Relaxed structures: P4/nmm LaOBr(001) on P3121 Se(10-10)

5 cells of LaOBr(001) on 4 of Se(10-10), with [100] along [1-210]; the film is strained by +4.1% and −2.9% in the plane and −0.7% along its normal. The learned potential PET-MAD placed the film on the substrate, for up to three pairs of terminations. DFT then relaxed up to 6 Å on each side of the interface, with the rest of the substrate held and the rest of the film rigid, and the same atoms of each slab alone.

The interface (30 Br, 30 La, 30 O and 72 Se atoms), relaxed in r2SCAN+rVV10:
162
Lattice="4.312 0 0 0 20.1249 0 0 0 57.6" pbc="T T F"
Se 2.602 4.926 7.006
Se 2.602 9.957 7.006
Se 2.602 14.988 7.006
Se 2.602 20.019 7.006
Se 1.185 1.598 7.786
Se 1.185 6.629 7.786
Se 1.185 11.66 7.786
Se 1.185 16.691 7.786
Se 2.619 3.26 8.701
Se 2.619 8.291 8.701
Se 2.619 13.322 8.701
Se 2.619 18.353 8.701
Se 0.456 5.018 10.886
Se 0.456 10.05 10.886
Se 0.456 15.081 10.886
Se 0.456 20.112 10.886
Se 3.33 1.677 11.731
Se 3.33 6.708 11.731
Se 3.33 11.739 11.731
Se 3.33 16.771 11.731
Se 0.491 3.354 12.582
Se 0.491 8.385 12.582
Se 0.491 13.417 12.582
Se 0.491 18.448 12.582
Se 2.647 0 14.614
Se 2.647 5.031 14.614
Se 2.647 10.062 14.614
Se 2.647 15.094 14.614
Se 1.174 1.677 15.465
Se 1.174 6.708 15.465
Se 1.174 11.739 15.465
Se 1.174 16.771 15.465
Se 2.647 3.354 16.316
Se 2.647 8.385 16.316
Se 2.647 13.417 16.316
Se 2.647 18.448 16.316
Se 0.491 0 18.349
Se 0.491 5.031 18.349
Se 0.491 10.062 18.349
Se 0.491 15.094 18.349
Se 3.33 1.677 19.199
Se 3.33 6.708 19.199
Se 3.33 11.739 19.199
Se 3.33 16.771 19.199
Se 0.491 3.354 20.05
Se 0.491 8.385 20.05
Se 0.491 13.417 20.05
Se 0.491 18.448 20.05
Se 2.647 0 22.083
Se 2.647 5.031 22.083
Se 2.647 10.062 22.083
Se 2.647 15.094 22.083
Se 1.176 11.748 22.919
Se 1.179 16.777 22.932
Se 1.181 1.676 22.961
Se 1.176 6.707 22.95
Se 2.651 3.363 23.794
Se 2.636 8.394 23.798
Se 2.637 13.425 23.79
Se 2.651 18.453 23.785
Se 0.468 10.155 25.81
Se 0.466 15.17 25.834
Se 0.477 0.019 25.92
Se 0.486 5.066 25.918
Se 3.312 1.704 26.732
Se 3.336 11.82 26.747
Se 3.318 16.82 26.738
Se 3.337 6.769 26.773
Se 0.48 8.495 27.501
Se 0.473 13.521 27.542
Se 0.445 3.378 27.582
Se 0.442 18.486 27.623
Br 2.152 0.484 30.322
Br 2.15 16.517 30.344
Br 2.215 4.538 30.399
Br 2.206 12.47 30.418
Br 2.245 8.494 30.458
La 0.04 2.471 31.923
La 0.037 14.53 31.928
La 0.031 18.566 31.891
La 0.053 6.488 31.978
La 0.052 10.504 31.978
O 0.032 0.446 33.1
O 2.196 2.458 33.1
O 0.046 4.462 33.144
O 0.044 12.533 33.143
O 2.195 14.543 33.106
O 0.031 16.558 33.102
O 2.189 18.566 33.074
O 2.206 6.481 33.156
O 0.054 8.498 33.17
O 2.205 10.513 33.154
La 2.193 0.445 34.285
La 2.201 4.462 34.325
La 2.206 8.498 34.348
La 2.2 12.534 34.323
La 2.192 16.558 34.285
Br 0.043 2.462 35.793
Br 0.043 6.487 35.793
Br 0.043 10.512 35.793
Br 0.043 14.537 35.793
Br 0.043 18.562 35.793
Br 2.199 0.45 37.798
Br 2.199 4.474 37.798
Br 2.199 8.499 37.798
Br 2.199 12.524 37.798
Br 2.199 16.549 37.798
La 0.043 2.461 39.283
La 0.043 6.486 39.283
La 0.043 10.511 39.283
La 0.043 14.536 39.283
La 0.043 18.561 39.283
O 0.043 0.449 40.476
O 2.199 2.461 40.469
O 0.043 4.474 40.476
O 2.199 6.486 40.469
O 0.043 8.499 40.476
O 2.199 10.511 40.469
O 0.043 12.524 40.476
O 2.199 14.536 40.469
O 0.043 16.549 40.476
O 2.199 18.561 40.469
La 2.199 0.449 41.661
La 2.199 4.474 41.661
La 2.199 8.499 41.661
La 2.199 12.524 41.661
La 2.199 16.549 41.661
Br 0.043 2.462 43.146
Br 0.043 6.487 43.146
Br 0.043 10.512 43.146
Br 0.043 14.537 43.146
Br 0.043 18.562 43.146
Br 2.199 0.45 45.151
Br 2.199 4.474 45.151
Br 2.199 8.499 45.151
Br 2.199 12.524 45.151
Br 2.199 16.549 45.151
La 0.044 2.464 46.63
La 0.044 6.489 46.63
La 0.044 10.514 46.63
La 0.044 14.539 46.63
La 0.044 18.564 46.63
O 0.049 0.45 47.831
O 2.208 2.463 47.821
O 0.049 4.475 47.831
O 2.208 6.488 47.821
O 0.049 8.5 47.831
O 2.208 10.513 47.821
O 0.049 12.525 47.831
O 2.208 14.538 47.821
O 0.049 16.55 47.831
O 2.208 18.563 47.821
La 2.204 0.45 49.017
La 2.204 4.475 49.017
La 2.204 8.5 49.017
La 2.204 12.524 49.017
La 2.204 16.549 49.017
Br 0.044 2.467 50.592
Br 0.044 6.492 50.592
Br 0.044 10.517 50.592
Br 0.044 14.542 50.592
Br 0.044 18.567 50.592

The strained slab of P4/nmm LaOBr(001) alone (30 Br, 30 La and 30 O atoms), relaxed in r2SCAN+rVV10:
90
Lattice="4.312 0 0 0 20.1249 0 0 0 33.6" pbc="T T F"
Br 2.2 0.449 6.688
Br 2.2 4.474 6.688
Br 2.2 8.499 6.688
Br 2.2 12.524 6.688
Br 2.2 16.548 6.688
La 0.045 2.461 8.263
La 0.045 6.486 8.263
La 0.045 10.51 8.263
La 0.045 14.535 8.263
La 0.045 18.56 8.263
O 2.201 2.46 9.443
O 2.201 6.485 9.443
O 2.201 10.51 9.443
O 2.201 14.535 9.443
O 2.201 18.56 9.443
O 0.045 0.448 9.456
O 0.045 4.473 9.456
O 0.045 8.498 9.456
O 0.045 12.523 9.456
O 0.045 16.548 9.456
La 2.201 0.448 10.638
La 2.201 4.473 10.638
La 2.201 8.498 10.638
La 2.201 12.523 10.638
La 2.201 16.548 10.638
Br 0.045 2.46 12.121
Br 0.045 6.485 12.121
Br 0.045 10.51 12.121
Br 0.045 14.535 12.121
Br 0.045 18.56 12.121
Br 2.2 0.448 14.126
Br 2.2 4.473 14.126
Br 2.2 8.497 14.126
Br 2.2 12.522 14.126
Br 2.2 16.547 14.126
La 0.044 2.459 15.611
La 0.044 6.484 15.611
La 0.044 10.509 15.611
La 0.044 14.534 15.611
La 0.044 18.559 15.611
O 0.044 0.447 16.804
O 2.2 2.459 16.797
O 0.044 4.472 16.804
O 2.2 6.484 16.797
O 0.044 8.497 16.804
O 2.2 10.509 16.797
O 0.044 12.522 16.804
O 2.2 14.534 16.797
O 0.044 16.547 16.804
O 2.2 18.559 16.797
La 2.201 0.447 17.989
La 2.201 4.472 17.989
La 2.201 8.497 17.989
La 2.201 12.522 17.989
La 2.201 16.547 17.989
Br 0.045 2.46 19.474
Br 0.045 6.485 19.474
Br 0.045 10.51 19.474
Br 0.045 14.535 19.474
Br 0.045 18.56 19.474
Br 2.2 0.448 21.479
Br 2.2 4.473 21.479
Br 2.2 8.497 21.479
Br 2.2 12.522 21.479
Br 2.2 16.547 21.479
La 0.045 2.462 22.958
La 0.045 6.487 22.958
La 0.045 10.512 22.958
La 0.045 14.537 22.958
La 0.045 18.562 22.958
O 2.21 2.461 24.149
O 2.21 6.486 24.149
O 2.21 10.511 24.149
O 2.21 14.536 24.149
O 2.21 18.561 24.149
O 0.051 0.448 24.159
O 0.051 4.473 24.159
O 0.051 8.498 24.159
O 0.051 12.523 24.159
O 0.051 16.548 24.159
La 2.206 0.448 25.345
La 2.206 4.473 25.345
La 2.206 8.498 25.345
La 2.206 12.523 25.345
La 2.206 16.547 25.345
Br 0.046 2.465 26.92
Br 0.046 6.49 26.92
Br 0.046 10.515 26.92
Br 0.046 14.54 26.92
Br 0.046 18.565 26.92
